Relaxed surfaces of NaCr5Se8C9 (C2/m)

Miller indices refer to the conventional cell with roughly a = 12.6 Å, b = 7.3 Å, c = 16.3 Å, beta = 88.6°. A slab's termination, or an adsorbate's site, needn't be the most stable one. Unless it was free, the lattice is the bulk crystal's, which may come from another functional.

A (001) slab (36 C, 20 Cr, 4 Na and 32 Se atoms), relaxed in PBEsol with the first 36 atoms held:
92
Lattice="7.3296 0 0 0 12.6578 0 0 0 29.1631" pbc="T T F"
Se 0 2.266 11.689
Se 3.665 2.273 11.684
Se 0 8.602 11.684
Se 3.665 8.595 11.689
Se 1.852 5.457 11.945
Se 5.478 5.457 11.945
Se 1.813 11.786 11.945
Se 5.516 11.786 11.945
Cr 1.839 3.183 13.102
Cr 5.49 3.183 13.102
Cr 1.825 9.512 13.102
Cr 5.504 9.512 13.102
Cr 0 0.322 13.192
Cr 3.665 0.322 13.189
Cr 0 6.651 13.189
Cr 3.665 6.651 13.192
Se 0 4.374 14.469
Se 3.665 4.377 14.47
Se 0 10.706 14.47
Se 3.665 10.703 14.469
Se 1.832 1.204 14.62
Se 5.497 1.204 14.62
Se 1.833 7.533 14.62
Se 5.497 7.533 14.62
Cr 1.832 3.359 15.876
Cr 5.497 3.359 15.876
Cr 1.832 9.688 15.876
Cr 5.497 9.688 15.876
Se 1.833 5.514 17.133
Se 5.497 5.514 17.133
Se 1.832 11.843 17.133
Se 5.497 11.843 17.133
Se 0 2.341 17.283
Se 3.665 2.344 17.284
Se 0 8.673 17.284
Se 3.665 8.67 17.283
C 1.222 1.272 7.389
C 3.665 1.274 7.392
C 6.108 1.272 7.389
C 0 1.972 7.388
C 2.443 1.975 7.39
C 4.886 1.975 7.39
C 0 3.38 7.385
C 2.445 3.381 7.391
C 4.884 3.381 7.391
C 1.224 4.084 7.386
C 3.665 4.084 7.391
C 6.106 4.084 7.386
C 1.223 5.493 7.388
C 3.665 5.492 7.391
C 6.106 5.493 7.388
C 0 6.196 7.389
C 2.445 6.195 7.391
C 4.885 6.195 7.391
C 0 7.603 7.392
C 2.443 7.601 7.389
C 4.886 7.601 7.389
C 1.221 8.304 7.39
C 3.665 8.301 7.388
C 6.108 8.304 7.39
C 1.22 9.71 7.391
C 3.665 9.709 7.385
C 6.11 9.71 7.391
C 0 10.413 7.391
C 2.441 10.413 7.386
C 4.888 10.413 7.386
C 0 11.821 7.391
C 2.441 11.822 7.388
C 4.888 11.822 7.388
C 1.22 12.524 7.391
C 3.665 12.525 7.389
C 6.11 12.524 7.391
Na 0 4.626 9.988
Na 3.665 10.955 9.988
Cr 0 0.067 18.558
Cr 3.665 0.066 18.566
Cr 0 6.395 18.566
Cr 3.665 6.396 18.558
Cr 1.824 3.534 18.654
Cr 5.505 3.534 18.654
Cr 1.84 9.863 18.654
Cr 5.489 9.863 18.654
Se 1.807 1.257 19.811
Se 5.523 1.257 19.811
Se 1.858 7.586 19.811
Se 5.471 7.586 19.811
Se 0 4.446 20.072
Se 3.665 4.458 20.067
Se 0 10.787 20.067
Se 3.665 10.775 20.072
Na 3.665 2.128 21.657
Na 0 8.457 21.657
